Relaxed surfaces of FeCo7 (Im-3m)

Miller indices refer to the conventional cell with roughly a = 5.6 Å. A slab's termination, or an adsorbate's site, needn't be the most stable one. Unless it was free, the lattice is the bulk crystal's, which may come from another functional.

A (321) slab (49 Co and 7 Fe atoms, net moment 114.7 μB), relaxed in r2SCAN with the first 20 atoms held:
56
Lattice="4.8625 0 0 -1.6208 12.1293 0 0 0 24.6443" pbc="T T F"
Co 0 1.3 10.822
Co 2.431 1.3 10.822
Co -0.81 7.364 10.822
Co 1.621 7.364 10.822
Co 0 5.198 11.572
Co 2.431 5.198 11.572
Co -0.81 11.263 11.572
Fe 1.621 11.263 11.572
Co 0.81 3.032 12.322
Co 3.242 3.032 12.322
Co 0 9.097 12.322
Co 2.431 9.097 12.322
Co 1.621 0.866 13.072
Co 4.052 0.866 13.072
Co 0.81 6.931 13.072
Fe 3.242 6.931 13.072
Co 1.621 4.765 13.823
Co 4.052 4.765 13.823
Co 0.81 10.83 13.823
Co 3.242 10.83 13.823
Fe 3.132 12.122 7.095
Co 0.712 12.077 7.285
Co 2.391 3.894 7.92
Co -0.844 10.005 7.922
Co 1.6 9.951 7.885
Co -0.032 3.884 7.997
Co 0.799 1.721 8.518
Co 3.241 1.775 8.502
Fe -0.008 7.779 8.498
Co 2.436 7.816 8.647
Co 3.268 5.654 9.236
Co 0.837 5.663 9.291
Co 2.391 11.711 9.304
Co -0.057 11.706 9.378
Fe 1.61 3.466 10.051
Co 4.032 3.465 10.11
Co 0.787 9.509 10.064
Co 3.219 9.521 10.081
Co -0.787 8.67 14.547
Fe 0.02 2.612 14.601
Co 2.448 2.6 14.553
Co 1.635 8.662 14.573
Co 0.852 0.413 15.284
Co 3.281 0.436 15.348
Co -0.028 6.486 15.372
Co 2.413 6.471 15.358
Co 0.804 4.326 16.043
Co 3.248 4.317 16.005
Co 2.417 10.376 16.1
Fe -0.004 10.375 16.172
Co 1.632 2.153 16.731
Co 0.858 8.204 16.711
Co 3.294 8.257 16.669
Co 4.077 2.186 16.782
Co 0.074 0.018 17.394
Co 2.498 0.055 17.481

A (321) slab (49 Co and 7 Fe atoms, net moment 114.9 μB), relaxed in r2SCAN with the first 24 atoms held:
56
Lattice="4.8625 0 0 -1.6208 12.1293 0 0 0 23.894" pbc="T T F"
Co 1.621 4.765 10.071
Co 4.052 4.765 10.071
Co 0.81 10.83 10.071
Co 3.242 10.83 10.071
Fe 0 2.599 10.822
Co 2.431 2.599 10.822
Co -0.81 8.664 10.822
Co 1.621 8.664 10.822
Co 0.81 0.433 11.572
Co 3.242 0.433 11.572
Co 0 6.498 11.572
Co 2.431 6.498 11.572
Co 0.81 4.332 12.322
Co 3.242 4.332 12.322
Fe 0 10.397 12.322
Co 2.431 10.397 12.322
Co 1.621 2.166 13.072
Co 4.052 2.166 13.072
Co 0.81 8.231 13.072
Co 3.242 8.231 13.072
Co 0 0 13.823
Co 2.431 0 13.823
Co -0.81 6.065 13.823
Fe 1.621 6.065 13.823
Co -0.052 1.255 7.221
Co 2.391 1.297 7.202
Co -0.855 7.35 7.165
Co 1.584 7.359 7.245
Fe 1.583 11.257 7.782
Co -0.026 5.236 7.894
Co 2.42 5.212 7.863
Co -0.835 11.28 7.905
Co 0.808 3.065 8.52
Co 3.251 3.051 8.513
Co 0.011 9.122 8.481
Co 2.448 9.129 8.537
Co 1.584 0.877 9.327
Co 4.008 0.863 9.341
Fe 3.218 6.937 9.3
Co 0.779 6.948 9.36
Co 2.462 3.883 14.543
Co 1.663 9.948 14.521
Co 0.03 3.89 14.592
Co -0.789 9.947 14.593
Co 0.767 1.7 15.37
Fe 3.207 1.711 15.45
Co -0.011 7.772 15.387
Co 2.43 7.787 15.385
Co 0.824 5.643 16.022
Co 3.243 5.626 15.994
Co 2.452 11.633 15.99
Co 0.007 11.689 16.013
Co 0.901 9.572 16.619
Co 1.668 3.483 16.65
Co 4.091 3.527 16.729
Fe 3.339 9.518 16.809

A (211) slab (35 Co and 5 Fe atoms, net moment 81.7 μB), relaxed in r2SCAN with the first 12 atoms held:
40
Lattice="4.8625 0 0 0 7.9405 0 0 0 25.6011" pbc="T T F"
Co 0.81 1.985 11.654
Co 3.242 1.985 11.654
Co 0.81 5.955 11.654
Co 3.242 5.955 11.654
Fe 1.621 0 12.801
Co 4.052 0 12.801
Co 1.621 3.97 12.801
Co 4.052 3.97 12.801
Co 0 1.985 13.947
Co 2.431 1.985 13.947
Co 0 5.955 13.947
Co 2.431 5.955 13.947
Co 2.369 2.009 7.2
Co 4.784 1.957 7.252
Fe 3.197 7.923 8.17
Co 0.782 0.015 8.315
Co 0.787 3.983 8.262
Co 3.232 3.957 8.301
Co 1.645 5.96 9.285
Co 4.07 5.958 9.308
Co 1.556 1.998 9.351
Co 3.985 1.959 9.389
Co 2.417 3.983 10.527
Fe 4.855 3.982 10.491
Co 2.429 7.933 10.494
Co 4.852 7.918 10.525
Co 0.824 3.983 15.074
Fe 3.249 3.982 15.111
Co 0.813 7.933 15.107
Co 3.252 7.918 15.076
Co 4.12 1.959 16.212
Co 1.686 1.998 16.251
Co 1.596 5.96 16.316
Co 4.034 5.958 16.294
Co 2.459 0.015 17.287
Co 0.009 3.957 17.3
Co 2.455 3.983 17.339
Fe 0.045 7.923 17.431
Co 3.32 1.957 18.349
Co 0.873 2.009 18.401

A (310) slab (42 Co and 6 Fe atoms, net moment 98.9 μB), relaxed in r2SCAN with the first 16 atoms held:
48
Lattice="5.6148 0 0 -2.8074 8.8777 0 0 0 23.9055" pbc="T T F"
Co 1.404 0 10.621
Co 4.211 0 10.621
Co 0 4.439 10.621
Co 2.807 4.439 10.621
Co 1.404 2.663 11.509
Co 4.211 2.663 11.509
Co 0 7.102 11.509
Fe 2.807 7.102 11.509
Co 0 0.888 12.397
Co 2.807 0.888 12.397
Co -1.404 5.327 12.397
Co 1.404 5.327 12.397
Fe 0 3.551 13.284
Co 2.807 3.551 13.284
Co -1.404 7.99 13.284
Co 1.404 7.99 13.284
Co 0 2.703 7.187
Co 2.807 2.719 7.186
Co -1.418 7.136 7.18
Co 1.418 7.136 7.18
Fe 0 5.315 7.866
Co 2.807 5.371 7.931
Co 1.431 0.931 7.965
Co 4.184 0.931 7.965
Co 1.405 3.575 8.838
Co 4.21 3.575 8.838
Co 0 8.001 8.806
Co 2.807 8.012 8.824
Co 0 1.746 9.725
Fe 2.807 1.769 9.724
Co -1.395 6.197 9.729
Co 1.395 6.197 9.729
Co 1.398 1.791 14.178
Co 4.217 1.791 14.178
Co 0 6.242 14.175
Co 2.807 6.23 14.182
Co 1.406 4.427 15.049
Co 4.208 4.427 15.049
Fe 0 8.867 15.11
Co 2.807 8.856 15.112
Co -1.411 7.062 15.948
Co 1.411 7.062 15.948
Co 0 2.672 15.974
Co 2.807 2.66 15.989
Co 1.412 0.884 16.731
Co 4.203 0.884 16.731
Co 0 5.317 16.697
Fe 2.807 5.122 16.797
